Relaxed structures from a DFT study of Al(C2H5)F adsorbed on Al-terminated Al3Ta(110)

They can include metastable forms and reference structures, such as a clean host or a free molecule. Learned potentials proposed many of the starting structures, and made any amorphous part.

A slab (Al67C2FH5Ta18), relaxed in rev-vdW-DF2 with the first 48 atoms held:
93
Lattice="10.8783 0 0 -2.7196 12.8247 0 0 0 27.5" pbc="T T F"
Al 1.36 2.138 6
Al 4.079 2.138 6
Al 6.799 2.138 6
Al 9.518 2.138 6
Al -1.36 6.412 6
Al 1.36 6.412 6
Al 4.079 6.412 6
Al 6.799 6.412 6
Al -1.36 10.687 6
Al 1.36 10.687 6
Al 4.079 10.687 6
Al 6.799 10.687 6
Al 0 0 7.36
Ta 2.72 0 7.36
Al 5.439 0 7.36
Ta 8.159 0 7.36
Ta 0 4.275 7.36
Al 2.72 4.275 7.36
Ta 5.439 4.275 7.36
Al 8.159 4.275 7.36
Al 0 8.55 7.36
Ta 2.72 8.55 7.36
Al 5.439 8.55 7.36
Ta 8.159 8.55 7.36
Al 1.36 2.138 8.72
Al 4.079 2.138 8.72
Al 6.799 2.138 8.72
Al 9.518 2.138 8.72
Al -1.36 6.412 8.72
Al 1.36 6.412 8.72
Al 4.079 6.412 8.72
Al 6.799 6.412 8.72
Al -1.36 10.687 8.72
Al 1.36 10.687 8.72
Al 4.079 10.687 8.72
Al 6.799 10.687 8.72
Ta 0 0 10.079
Al 2.72 0 10.079
Ta 5.439 0 10.079
Al 8.159 0 10.079
Al 0 4.275 10.079
Ta 2.72 4.275 10.079
Al 5.439 4.275 10.079
Ta 8.159 4.275 10.079
Ta 0 8.55 10.079
Al 2.72 8.55 10.079
Ta 5.439 8.55 10.079
Al 8.159 8.55 10.079
Al 1.358 2.142 11.396
Al 4.081 2.136 11.411
Al 6.801 2.134 11.398
Al 9.521 2.135 11.427
Al -1.359 6.408 11.421
Al 1.36 6.416 11.393
Al 4.083 6.416 11.409
Al 6.801 6.414 11.416
Al -1.362 10.686 11.416
Al 1.36 10.686 11.411
Al 4.078 10.686 11.411
Al 6.799 10.687 11.415
Ta 8.148 0.005 12.79
Ta 0.011 4.265 12.828
Ta 5.444 4.277 12.783
Ta 2.725 8.555 12.783
Ta 8.158 8.551 12.787
Ta -0.002 12.82 12.78
Al 10.871 0.007 13.023
Al 8.154 4.248 12.976
Al 2.745 4.287 12.976
Al 0 8.565 13.015
Al 5.444 8.555 13.011
Al 2.707 12.813 12.996
Al 1.412 2.106 14.002
Al 6.75 2.116 14.018
Al 4.096 6.422 14.046
Al 1.39 6.454 14.011
Al 4.082 10.693 14.049
Al 4.083 2.137 14.054
Al 9.44 2.07 14.137
Al 6.798 6.407 14.059
Al 9.5 6.449 14.06
Al -1.364 10.69 14.056
Al 1.359 10.685 14.054
Al 6.797 10.695 14.057
Al -0.123 4.113 15.511
F 9.594 2.708 15.91
H 2.559 5.245 16.893
H 1.405 6.594 16.896
C 0.493 4.638 17.311
C 1.653 5.635 17.386
H 0.758 3.7 17.831
H -0.388 5.029 17.853
H 1.929 5.878 18.426

A slab (Al67C2FH5Ta18), relaxed in rev-vdW-DF2 with the first 48 atoms held:
93
Lattice="10.8783 0 0 -2.7196 12.8247 0 0 0 27.5" pbc="T T F"
Al 1.36 2.138 6
Al 4.079 2.138 6
Al 6.799 2.138 6
Al 9.518 2.138 6
Al -1.36 6.412 6
Al 1.36 6.412 6
Al 4.079 6.412 6
Al 6.799 6.412 6
Al -1.36 10.687 6
Al 1.36 10.687 6
Al 4.079 10.687 6
Al 6.799 10.687 6
Al 0 0 7.36
Ta 2.72 0 7.36
Al 5.439 0 7.36
Ta 8.159 0 7.36
Ta 0 4.275 7.36
Al 2.72 4.275 7.36
Ta 5.439 4.275 7.36
Al 8.159 4.275 7.36
Al 0 8.55 7.36
Ta 2.72 8.55 7.36
Al 5.439 8.55 7.36
Ta 8.159 8.55 7.36
Al 1.36 2.138 8.72
Al 4.079 2.138 8.72
Al 6.799 2.138 8.72
Al 9.518 2.138 8.72
Al -1.36 6.412 8.72
Al 1.36 6.412 8.72
Al 4.079 6.412 8.72
Al 6.799 6.412 8.72
Al -1.36 10.687 8.72
Al 1.36 10.687 8.72
Al 4.079 10.687 8.72
Al 6.799 10.687 8.72
Ta 0 0 10.079
Al 2.72 0 10.079
Ta 5.439 0 10.079
Al 8.159 0 10.079
Al 0 4.275 10.079
Ta 2.72 4.275 10.079
Al 5.439 4.275 10.079
Ta 8.159 4.275 10.079
Ta 0 8.55 10.079
Al 2.72 8.55 10.079
Ta 5.439 8.55 10.079
Al 8.159 8.55 10.079
Al 1.359 2.135 11.412
Al 4.078 2.14 11.415
Al 6.803 2.138 11.413
Al 9.52 2.134 11.411
Al 1.363 6.416 11.396
Al 4.078 6.411 11.426
Al 6.796 6.409 11.399
Al 9.516 6.411 11.411
Al -1.363 10.691 11.411
Al 1.358 10.691 11.393
Al 4.078 10.684 11.42
Al 6.798 10.689 11.415
Ta 2.715 0.003 12.782
Ta 8.159 0.004 12.787
Ta 0.003 4.266 12.783
Ta 5.45 4.284 12.788
Ta 2.708 8.541 12.829
Ta 8.154 8.551 12.782
Al 5.438 0.018 13.017
Al 10.875 0.002 13.008
Al 2.729 4.281 13.024
Al 8.17 4.263 12.996
Al 5.444 8.524 12.977
Al -0.025 8.561 12.976
Al 1.309 6.379 14.001
Al 6.848 6.392 14.018
Al -1.377 10.696 14.046
Al 1.332 10.728 14.01
Al 1.365 2.137 14.052
Al 4.082 2.145 14.057
Al 6.797 2.146 14.054
Al 9.518 2.135 14.052
Al 4.157 6.346 14.137
Al 9.516 6.411 14.053
Al 4.1 10.726 14.057
Al 6.798 10.683 14.06
Al 2.846 8.391 15.511
F 4.002 6.983 15.911
H 0.173 9.542 16.898
H 1.335 10.884 16.891
C 2.237 8.924 17.31
C 1.083 9.928 17.386
H 1.967 7.989 17.834
H 3.121 9.312 17.849
H 0.812 10.178 18.425

A slab (Al67C2FH5Ta18), relaxed in rev-vdW-DF2 with the first 48 atoms held:
93
Lattice="10.8783 0 0 -2.7196 12.8247 0 0 0 27.5" pbc="T T F"
Al 1.36 2.138 6
Al 4.079 2.138 6
Al 6.799 2.138 6
Al 9.518 2.138 6
Al -1.36 6.412 6
Al 1.36 6.412 6
Al 4.079 6.412 6
Al 6.799 6.412 6
Al -1.36 10.687 6
Al 1.36 10.687 6
Al 4.079 10.687 6
Al 6.799 10.687 6
Al 0 0 7.36
Ta 2.72 0 7.36
Al 5.439 0 7.36
Ta 8.159 0 7.36
Ta 0 4.275 7.36
Al 2.72 4.275 7.36
Ta 5.439 4.275 7.36
Al 8.159 4.275 7.36
Al 0 8.55 7.36
Ta 2.72 8.55 7.36
Al 5.439 8.55 7.36
Ta 8.159 8.55 7.36
Al 1.36 2.138 8.72
Al 4.079 2.138 8.72
Al 6.799 2.138 8.72
Al 9.518 2.138 8.72
Al -1.36 6.412 8.72
Al 1.36 6.412 8.72
Al 4.079 6.412 8.72
Al 6.799 6.412 8.72
Al -1.36 10.687 8.72
Al 1.36 10.687 8.72
Al 4.079 10.687 8.72
Al 6.799 10.687 8.72
Ta 0 0 10.079
Al 2.72 0 10.079
Ta 5.439 0 10.079
Al 8.159 0 10.079
Al 0 4.275 10.079
Ta 2.72 4.275 10.079
Al 5.439 4.275 10.079
Ta 8.159 4.275 10.079
Ta 0 8.55 10.079
Al 2.72 8.55 10.079
Ta 5.439 8.55 10.079
Al 8.159 8.55 10.079
Al 1.361 2.139 11.427
Al 4.076 2.134 11.396
Al 6.802 2.139 11.411
Al 9.521 2.141 11.399
Al 1.361 6.41 11.415
Al 4.08 6.415 11.412
Al 6.798 6.416 11.411
Al 9.515 6.412 11.413
Al -1.358 10.691 11.42
Al 1.362 10.684 11.393
Al 4.083 10.684 11.41
Al 6.8 10.686 11.416
Ta 2.731 0.009 12.829
Ta -0.011 4.266 12.788
Ta 5.436 4.284 12.783
Ta 2.724 8.547 12.783
Ta 8.159 8.546 12.787
Ta 5.444 12.823 12.782
Al -0.004 0.026 12.977
Al 2.711 4.269 13.024
Al 8.148 4.287 12.996
Al 0.001 8.532 13.017
Al 5.443 8.547 13.008
Al 2.745 12.813 12.976
Al 4.131 2.171 14
Al 9.469 2.158 14.018
Al 1.388 10.647 14.01
Al 4.097 10.678 14.045
Al 6.802 2.139 14.053
Al 1.283 2.203 14.138
Al -1.358 6.404 14.054
Al 1.357 6.405 14.057
Al 4.075 6.412 14.052
Al 6.799 6.415 14.052
Al -1.38 10.649 14.058
Al 6.8 10.692 14.06
Al 2.602 0.162 15.51
F 1.438 1.563 15.911
H 1.443 10.522 16.893
H 2.58 11.884 16.878
C 0.51 12.468 17.308
C 1.683 11.485 17.378
H 3.487 0.585 17.826
H -0.362 12.066 17.855
H 1.969 11.249 18.416

A slab (Al67C2FH5Ta18), relaxed in rev-vdW-DF2 with the first 48 atoms held:
93
Lattice="10.8783 0 0 -2.7196 12.8247 0 0 0 27.5" pbc="T T F"
Al 1.36 2.138 6
Al 4.079 2.138 6
Al 6.799 2.138 6
Al 9.518 2.138 6
Al -1.36 6.412 6
Al 1.36 6.412 6
Al 4.079 6.412 6
Al 6.799 6.412 6
Al -1.36 10.687 6
Al 1.36 10.687 6
Al 4.079 10.687 6
Al 6.799 10.687 6
Al 0 0 7.36
Ta 2.72 0 7.36
Al 5.439 0 7.36
Ta 8.159 0 7.36
Ta 0 4.275 7.36
Al 2.72 4.275 7.36
Ta 5.439 4.275 7.36
Al 8.159 4.275 7.36
Al 0 8.55 7.36
Ta 2.72 8.55 7.36
Al 5.439 8.55 7.36
Ta 8.159 8.55 7.36
Al 1.36 2.138 8.72
Al 4.079 2.138 8.72
Al 6.799 2.138 8.72
Al 9.518 2.138 8.72
Al -1.36 6.412 8.72
Al 1.36 6.412 8.72
Al 4.079 6.412 8.72
Al 6.799 6.412 8.72
Al -1.36 10.687 8.72
Al 1.36 10.687 8.72
Al 4.079 10.687 8.72
Al 6.799 10.687 8.72
Ta 0 0 10.079
Al 2.72 0 10.079
Ta 5.439 0 10.079
Al 8.159 0 10.079
Al 0 4.275 10.079
Ta 2.72 4.275 10.079
Al 5.439 4.275 10.079
Ta 8.159 4.275 10.079
Ta 0 8.55 10.079
Al 2.72 8.55 10.079
Ta 5.439 8.55 10.079
Al 8.159 8.55 10.079
Al 1.36 2.139 11.411
Al 4.082 2.139 11.416
Al 6.799 2.138 11.415
Al 9.519 2.139 11.411
Al 1.359 6.409 11.393
Al 4.079 6.417 11.421
Al 6.797 6.41 11.416
Al 9.514 6.409 11.409
Al -1.361 10.688 11.411
Al 1.361 10.683 11.396
Al 4.076 10.689 11.427
Al 6.797 10.691 11.398
Ta 2.722 0.004 12.78
Ta -0.005 4.27 12.783
Ta 5.439 4.274 12.787
Ta 8.153 8.548 12.782
Ta 2.708 8.56 12.828
Ta 5.45 12.82 12.79
Al 0.012 0.012 12.996
Al 2.719 4.26 13.015
Al 8.153 4.27 13.011
Al -0.026 8.538 12.976
Al 5.443 8.577 12.976
Al 2.727 12.818 13.023
Al 9.516 2.131 14.049
Al 1.33 6.371 14.01
Al 9.501 6.403 14.045
Al 1.308 10.719 14.002
Al 6.848 10.708 14.018
Al 1.36 2.14 14.054
Al 4.083 2.135 14.056
Al 6.801 2.13 14.057
Al 4.097 6.376 14.06
Al 6.799 6.418 14.059
Al -1.363 10.688 14.053
Al 4.157 10.755 14.137
Al 2.84 8.713 15.51
F 4.003 10.116 15.91
H 1.302 6.236 16.893
H 0.151 7.588 16.881
C 2.216 8.192 17.308
C 1.053 7.197 17.38
H 1.949 9.131 17.826
H 3.092 7.799 17.856
H 0.771 6.956 18.418

A slab (Al67C2FH5Ta18), relaxed in rev-vdW-DF2 with the first 48 atoms held:
93
Lattice="10.8783 0 0 -2.7196 12.8247 0 0 0 27.5" pbc="T T F"
Al 1.36 2.138 6
Al 4.079 2.138 6
Al 6.799 2.138 6
Al 9.518 2.138 6
Al -1.36 6.412 6
Al 1.36 6.412 6
Al 4.079 6.412 6
Al 6.799 6.412 6
Al -1.36 10.687 6
Al 1.36 10.687 6
Al 4.079 10.687 6
Al 6.799 10.687 6
Al 0 0 7.36
Ta 2.72 0 7.36
Al 5.439 0 7.36
Ta 8.159 0 7.36
Ta 0 4.275 7.36
Al 2.72 4.275 7.36
Ta 5.439 4.275 7.36
Al 8.159 4.275 7.36
Al 0 8.55 7.36
Ta 2.72 8.55 7.36
Al 5.439 8.55 7.36
Ta 8.159 8.55 7.36
Al 1.36 2.138 8.72
Al 4.079 2.138 8.72
Al 6.799 2.138 8.72
Al 9.518 2.138 8.72
Al -1.36 6.412 8.72
Al 1.36 6.412 8.72
Al 4.079 6.412 8.72
Al 6.799 6.412 8.72
Al -1.36 10.687 8.72
Al 1.36 10.687 8.72
Al 4.079 10.687 8.72
Al 6.799 10.687 8.72
Ta 0 0 10.079
Al 2.72 0 10.079
Ta 5.439 0 10.079
Al 8.159 0 10.079
Al 0 4.275 10.079
Ta 2.72 4.275 10.079
Al 5.439 4.275 10.079
Ta 8.159 4.275 10.079
Ta 0 8.55 10.079
Al 2.72 8.55 10.079
Ta 5.439 8.55 10.079
Al 8.159 8.55 10.079
Al 1.363 2.138 11.414
Al 4.08 2.134 11.411
Al 6.799 2.135 11.413
Al 9.517 2.141 11.416
Al 1.357 6.409 11.4
Al 4.076 6.411 11.408
Al 6.802 6.416 11.391
Al 9.517 6.41 11.428
Al -1.361 10.684 11.419
Al 1.36 10.688 11.416
Al 4.076 10.691 11.415
Al 6.797 10.691 11.396
Ta 2.721 0.004 12.786
Ta 8.155 0.006 12.784
Ta 0.01 4.285 12.791
Ta 5.441 4.268 12.784
Ta 8.148 8.542 12.819
Ta 2.715 8.551 12.782
Al -0.001 0.017 13.017
Al 5.437 0.001 13.011
Al 2.729 4.264 12.996
Al 8.168 4.284 13.027
Al 0.005 8.523 12.974
Al 5.415 8.562 12.974
Al 1.405 6.395 14.021
Al 4.075 6.412 14.048
Al 6.749 6.382 13.991
Al 6.769 10.728 14.017
Al 1.358 2.146 14.054
Al 4.078 2.135 14.051
Al 6.803 2.14 14.052
Al 9.521 2.147 14.058
Al -1.289 6.359 14.145
Al -1.339 10.725 14.056
Al 1.36 10.682 14.06
Al 4.065 10.692 14.056
Al 8.254 8.419 15.499
F -1.47 7.016 15.918
H 5.356 8.7 16.606
C 7.455 8.961 17.222
H 7.424 10.063 17.283
H 6.039 7.289 17.434
C 6.037 8.39 17.418
H 8.117 8.628 18.04
H 5.585 8.729 18.365
